Relaxed crystal structures

Y2Ge2O7 (P-1), relaxed in r2SCAN:
{"group": "P-1", "cell": {"a": 6.739, "b": 6.807, "c": 12.397, "alpha": 86.92, "beta": 83.9, "gamma": 88.01}, "sites": [["Y", "2i", 0.0221, 0.3427, 0.1418], ["Y", "2i", 0.2839, 0.6681, 0.3625], ["Y", "2i", 0.3195, 0.2097, 0.8737], ["Y", "2i", 0.3698, 0.8811, 0.6261], ["Ge", "2i", 0.1619, 0.8286, 0.1002], ["Ge", "2i", 0.1563, 0.1822, 0.4075], ["Ge", "2i", 0.195, 0.4035, 0.6199], ["Ge", "2i", 0.4532, 0.7458, 0.8872], ["O", "2i", -0.004, 0.3421, 0.945], ["O", "2i", 0.0318, 0.8554, 0.6715], ["O", "2i", -0.0132, 1.0116, 0.1345], ["O", "2i", -0.0056, 0.4413, 0.7177], ["O", "2i", 0.0505, 0.2715, 0.5352], ["O", "2i", 0.3067, 0.5645, 0.8453], ["O", "2i", 0.3437, 0.3426, 0.3547], ["O", "2i", 0.3272, 0.907, 0.9857], ["O", "2i", 0.3073, 0.6009, 0.5474], ["O", "2i", 0.3405, 0.7299, 0.1819], ["O", "2i", 0.3126, -0.0222, 0.4446], ["O", "2i", 0.3307, 0.3187, 0.0548], ["O", "2i", 0.373, 0.2418, 0.6706], ["O", "2i", 0.4603, 0.9333, 0.7865]]}

Sc2Si2O7 (P-1), relaxed in r2SCAN:
{"group": "P-1", "cell": {"a": 6.404, "b": 6.468, "c": 12.452, "alpha": 98.43, "beta": 89.34, "gamma": 78.61}, "sites": [["Sc", "2i", 0.0383, 0.3747, 0.1111], ["Sc", "2i", 0.2889, 0.6171, 0.3586], ["Sc", "2i", 0.3859, 0.2185, 0.8715], ["Sc", "2i", 0.333, 0.8569, 0.6478], ["Si", "2i", 0.1405, 0.8564, 0.1248], ["Si", "2i", 0.1754, 0.1368, 0.4344], ["Si", "2i", 0.1835, 0.3841, 0.6579], ["Si", "2i", 0.4248, 0.7305, 0.908], ["O", "2i", 0.0244, 0.295, 0.9239], ["O", "2i", 0.0239, 0.8887, 0.6373], ["O", "2i", 0.0179, 1.0964, 0.1435], ["O", "2i", -0.0366, 0.4951, 0.7281], ["O", "2i", 0.0672, 0.2932, 0.549], ["O", "2i", 0.2994, 0.5423, 0.8694], ["O", "2i", 0.3402, 0.2735, 0.3916], ["O", "2i", 0.3277, 0.8548, 1.0293], ["O", "2i", 0.3676, 0.5163, 0.6367], ["O", "2i", 0.3014, 0.7605, 0.2152], ["O", "2i", 0.3022, -0.0989, 0.4619], ["O", "2i", 0.338, 0.349, 0.0536], ["O", "2i", 0.3025, 0.18, 0.7102], ["O", "2i", 0.4198, 0.891, 0.8212]]}

La2Sn2O7 (P-1), relaxed in r2SCAN:
{"group": "P-1", "cell": {"a": 7.17, "b": 7.149, "c": 13.187, "alpha": 86.92, "beta": 84.32, "gamma": 75.13}, "sites": [["La", "2i", 0.1173, 0.25, 0.1453], ["La", "2i", 0.3482, 0.6551, 0.386], ["La", "2i", 0.3727, 0.1617, 0.8727], ["La", "2i", 0.3141, 0.857, 0.6706], ["Sn", "2i", 0.1251, 0.7756, 0.1234], ["Sn", "2i", 0.1513, 0.2037, 0.4498], ["Sn", "2i", 0.1535, 0.4399, 0.671], ["Sn", "2i", 0.4025, 0.6603, 0.9169], ["O", "2i", 0.0522, 0.2619, 0.9778], ["O", "2i", 0.0067, 0.7428, 0.6675], ["O", "2i", -0.0836, 1.0155, 0.1733], ["O", "2i", -0.0546, 0.4345, 0.7814], ["O", "2i", 0.0051, 0.3376, 0.5715], ["O", "2i", 0.2815, 0.5555, 0.8106], ["O", "2i", 0.3651, 0.3043, 0.393], ["O", "2i", 0.3281, 0.8779, 1.0176], ["O", "2i", 0.3422, 0.5418, 0.5803], ["O", "2i", 0.3184, 0.8014, 0.2178], ["O", "2i", 0.235, -0.0656, 0.493], ["O", "2i", 0.3276, 0.4894, 0.0429], ["O", "2i", 0.348, 0.1866, 0.691], ["O", "2i", 0.527, 0.8348, 0.8244]]}

Sc2Ge2O7 (P-1), relaxed in r2SCAN:
{"group": "P-1", "cell": {"a": 6.574, "b": 6.673, "c": 12.519, "alpha": 100.17, "beta": 89.92, "gamma": 76.67}, "sites": [["Sc", "2i", 0.0481, 0.374, 0.1036], ["Sc", "2i", 0.2868, 0.608, 0.3626], ["Sc", "2i", 0.3971, 0.2225, 0.8682], ["Sc", "2i", 0.3362, 0.8644, 0.6441], ["Ge", "2i", 0.1187, 0.869, 0.1371], ["Ge", "2i", 0.1707, 0.1308, 0.4306], ["Ge", "2i", 0.1796, 0.4056, 0.6606], ["Ge", "2i", 0.405, 0.7392, 0.9046], ["O", "2i", 0.0392, 0.3007, 0.9203], ["O", "2i", 0.0261, 0.9039, 0.655], ["O", "2i", -0.0233, 0.1147, 0.1283], ["O", "2i", 0.9389, 0.5117, 0.7343], ["O", "2i", 0.0354, 0.309, 0.5486], ["O", "2i", 0.2891, 0.5322, 0.8617], ["O", "2i", 0.3449, 0.2744, 0.396], ["O", "2i", 0.3285, 0.8637, 0.0412], ["O", "2i", 0.3749, 0.5308, 0.6331], ["O", "2i", 0.3017, 0.7654, 0.2281], ["O", "2i", 0.2992, 0.8895, 0.4695], ["O", "2i", 0.342, 0.3508, 0.0517], ["O", "2i", 0.3102, 0.18, 0.7051], ["O", "2i", 0.421, 0.9026, 0.8142]]}

Ba2As2O7 (P-1), relaxed in PBE0:
{"group": "P-1", "cell": {"a": 7.493, "b": 7.46, "c": 13.463, "alpha": 88.12, "beta": 84, "gamma": 88.95}, "sites": [["Ba", "2i", 0.1265, 0.1429, 0.3629], ["Ba", "2i", 0.2865, 0.2589, 0.6461], ["Ba", "2i", 0.2795, 0.8274, 0.8621], ["Ba", "2i", 0.3305, 0.5858, 0.1543], ["As", "2i", 0.1956, 0.3389, 0.9102], ["As", "2i", 0.2087, 0.0819, 0.105], ["As", "2i", 0.1944, 0.6767, 0.4104], ["As", "2i", 0.3923, 0.7299, 0.6062], ["O", "2i", 0.0342, 0.0364, 0.1886], ["O", "2i", 0.0166, 0.808, 0.4459], ["O", "2i", 0.0277, 0.4212, 0.852], ["O", "2i", 0.1, 0.2095, 0.0147], ["O", "2i", 0.1377, 0.4975, 0.3525], ["O", "2i", 0.2521, 0.8948, 0.6463], ["O", "2i", 0.2812, 0.6003, 0.5224], ["O", "2i", 0.3024, 0.9026, 0.0506], ["O", "2i", 0.3207, 0.4975, 0.9531], ["O", "2i", 0.3309, 0.1992, 0.8408], ["O", "2i", 0.3501, 0.2132, 0.1565], ["O", "2i", 0.3491, 0.7974, 0.3413], ["O", "2i", 0.4167, 0.2033, 0.4553], ["O", "2i", 0.4118, 0.5816, 0.7001]]}
